Relaxed surfaces of CuRh5In6 (Pmmn)

Miller indices refer to the conventional cell with roughly a = 6.4 Å, b = 4.5 Å, c = 13.6 Å. A slab's termination, or an adsorbate's site, needn't be the most stable one. Unless it was free, the lattice is the bulk crystal's, which may come from another functional.

A (001) slab (2 Cu, 12 In and 10 Rh atoms), relaxed in r2SCAN+rVV10:
24
Lattice="4.5397 0 0 0 6.2851 0 0 0 25.833" pbc="T T F"
In 0 1.547 7.091
In 0 4.738 7.091
Cu 2.27 3.143 7.295
Rh 2.27 0 7.388
Rh 0 0 9.535
In 2.27 1.575 9.512
Rh 0 3.143 9.519
In 2.27 4.71 9.512
Rh 2.27 0 11.798
In 0 1.57 11.776
Rh 2.27 3.143 11.784
In 0 4.715 11.776
Rh 0 0 14.049
Rh 0 3.143 14.035
In 2.27 1.572 14.057
In 2.27 4.713 14.057
Rh 2.27 0 16.314
In 0 1.567 16.321
Rh 2.27 3.143 16.298
In 0 4.718 16.321
Rh 0 3.143 18.445
Cu 0 0 18.538
In 2.27 1.596 18.742
In 2.27 4.689 18.742

A (010) slab (6 Cu, 36 In and 30 Rh atoms), relaxed in r2SCAN+rVV10:
72
Lattice="6.2851 0 0 0 13.6788 0 0 0 25.6892" pbc="T T F"
In 1.56 3.718 6.949
In 4.725 3.718 6.949
In 1.583 12.72 6.95
In 4.702 12.72 6.95
Cu 3.143 1.382 7.11
In 1.568 8.246 7.053
In 4.717 8.246 7.053
Rh 0 1.358 7.196
Rh 0 5.977 7.286
Rh 3.143 5.967 7.28
Rh 3.143 10.495 7.428
Rh 0 10.537 7.454
In 1.596 1.296 9.305
In 4.69 1.296 9.305
Rh 0 3.577 9.356
Rh 3.143 3.581 9.361
In 1.571 5.867 9.417
In 4.715 5.867 9.417
Cu 0 12.761 9.419
Rh 0 8.141 9.517
Rh 3.143 8.141 9.503
In 1.572 10.423 9.57
In 4.713 10.423 9.57
Rh 3.143 12.728 9.645
Rh 0 1.214 11.536
Cu 3.143 1.202 11.559
In 1.568 3.487 11.589
In 4.717 3.487 11.589
Rh 0 5.767 11.679
Rh 3.143 5.778 11.674
In 1.573 8.046 11.744
In 4.713 8.046 11.744
Rh 3.143 10.334 11.83
In 1.551 12.601 11.813
In 4.734 12.601 11.813
Rh 0 10.326 11.872
Rh 3.143 3.353 13.817
In 1.592 1.078 13.876
In 4.693 1.078 13.876
Rh 0 3.345 13.859
In 1.57 5.633 13.945
In 4.715 5.633 13.945
Rh 0 7.901 14.015
Rh 3.143 7.912 14.01
In 1.574 10.192 14.1
In 4.711 10.192 14.1
Cu 0 12.477 14.13
Rh 3.143 12.465 14.153
Rh 0 0.951 16.044
In 1.57 3.256 16.119
In 4.715 3.256 16.119
Rh 0 5.538 16.187
Rh 3.143 5.538 16.173
Cu 3.143 0.918 16.27
In 1.572 7.811 16.272
In 4.713 7.811 16.272
Rh 0 10.098 16.328
Rh 3.143 10.102 16.333
In 1.547 12.383 16.384
In 4.738 12.383 16.384
Rh 3.143 3.142 18.235
Rh 0 3.183 18.261
Rh 0 7.711 18.41
Rh 3.143 7.701 18.404
Rh 3.143 12.321 18.493
In 1.574 5.433 18.636
In 4.711 5.433 18.636
Cu 0 12.297 18.579
In 1.559 0.959 18.739
In 4.726 0.959 18.739
In 1.582 9.961 18.74
In 4.703 9.961 18.74

A (213) slab (10 Cu, 60 In and 50 Rh atoms), relaxed in r2SCAN+rVV10:
120
Lattice="11.0425 0 0 0.1553 15.7225 0 0 0 23.3783" pbc="T T F"
In 8.466 6.841 6.925
In 10.181 1.537 6.995
In 6.598 4.119 7.001
In 1.063 4.176 7.032
In 4.799 9.411 7.011
In 10.302 9.473 6.989
In 1.121 12.03 7.004
In 6.637 12.02 6.977
In 8.475 14.647 7.01
In 2.954 14.655 7.035
In 4.688 1.509 7.089
In 2.991 6.818 7.072
Rh 5.755 6.733 7.343
Cu 0.228 6.86 7.26
Rh 1.998 9.369 7.32
Rh 7.564 9.418 7.309
Rh 3.878 12.028 7.319
Rh 9.395 12.046 7.313
Rh 0.201 14.646 7.332
Rh 5.716 14.621 7.328
Rh 7.444 1.535 7.379
Rh 1.903 1.591 7.391
Cu 3.787 4.174 7.369
Rh 9.368 4.232 7.393
Cu 7.654 5.579 9.315
Cu 0.054 2.863 9.421
In 10.4 5.525 9.43
In 6.67 8.132 9.437
Rh 9.457 8.098 9.44
Rh 0.209 10.728 9.446
In 2.96 10.71 9.429
Rh 5.72 10.726 9.437
In 8.487 10.718 9.428
In 4.769 13.329 9.447
Rh 7.524 13.301 9.436
In 10.296 13.336 9.44
In 0.935 0.226 9.459
Rh 3.69 0.22 9.504
In 6.456 0.2 9.46
Rh 9.202 0.226 9.499
In 2.828 2.862 9.506
In 8.356 2.876 9.461
Rh 2.133 5.533 9.537
In 4.852 5.466 9.454
In 1.152 8.12 9.463
Rh 3.929 8.112 9.465
Rh 2.015 13.322 9.451
Rh 5.551 2.8 9.598
In 6.679 4.23 11.625
Rh 9.445 4.223 11.64
Rh 1.831 1.509 11.738
Cu 7.354 1.53 11.693
In 10.149 1.556 11.681
In 1.126 4.176 11.697
Cu 3.922 4.202 11.685
Rh 0.246 6.817 11.69
In 3.011 6.849 11.717
Rh 5.772 6.829 11.677
In 8.524 6.834 11.676
Rh 2.053 9.444 11.704
In 4.82 9.435 11.694
Rh 7.584 9.442 11.687
In 10.337 9.422 11.689
In 1.093 12.033 11.69
Rh 3.847 12.013 11.692
In 6.611 12.02 11.684
Rh 9.377 12.011 11.674
In 2.907 14.621 11.702
Rh 5.659 14.626 11.701
In 8.42 14.606 11.661
Rh 11.185 14.638 11.689
In 4.597 1.502 11.754
Rh 9.143 0.2 13.842
Rh 5.725 2.933 13.781
In 0.875 0.207 13.949
In 6.423 0.267 13.925
In 2.919 2.857 13.918
In 8.447 2.87 13.872
Rh 2.074 5.507 13.879
In 4.819 5.533 13.918
Rh 7.586 5.512 13.874
In 10.34 5.507 13.919
In 1.135 8.119 13.939
In 6.662 8.126 13.931
Rh 9.416 8.134 13.927
Rh 3.906 8.154 13.942
Rh 0.179 10.727 13.933
Rh 5.711 10.729 13.941
In 8.471 10.745 13.949
In 4.761 13.323 13.942
Rh 7.502 13.343 13.914
In 10.278 13.336 13.915
Rh 1.974 13.357 13.938
Cu 0.179 2.87 13.957
In 2.944 10.737 13.951
Cu 3.622 0.153 14.063
Rh 1.908 1.5 15.986
Cu 7.489 1.559 16.009
Rh 9.373 4.142 15.987
Rh 3.831 4.198 16
Rh 0.187 6.809 16.046
Rh 5.676 14.722 16.035
Rh 5.715 6.834 16.051
Rh 2.036 9.41 16.065
Rh 7.553 9.427 16.059
Rh 3.867 12.038 16.069
Rh 9.433 12.086 16.058
Cu 0.16 14.596 16.118
In 10.212 1.557 16.346
In 6.587 4.223 16.29
In 8.476 6.801 16.344
In 8.44 14.637 16.307
In 4.677 1.614 16.377
In 1.095 4.195 16.383
In 2.956 6.808 16.368
In 4.793 9.435 16.401
In 10.31 9.425 16.374
In 1.129 11.982 16.389
In 6.632 12.044 16.367
In 2.965 14.614 16.454
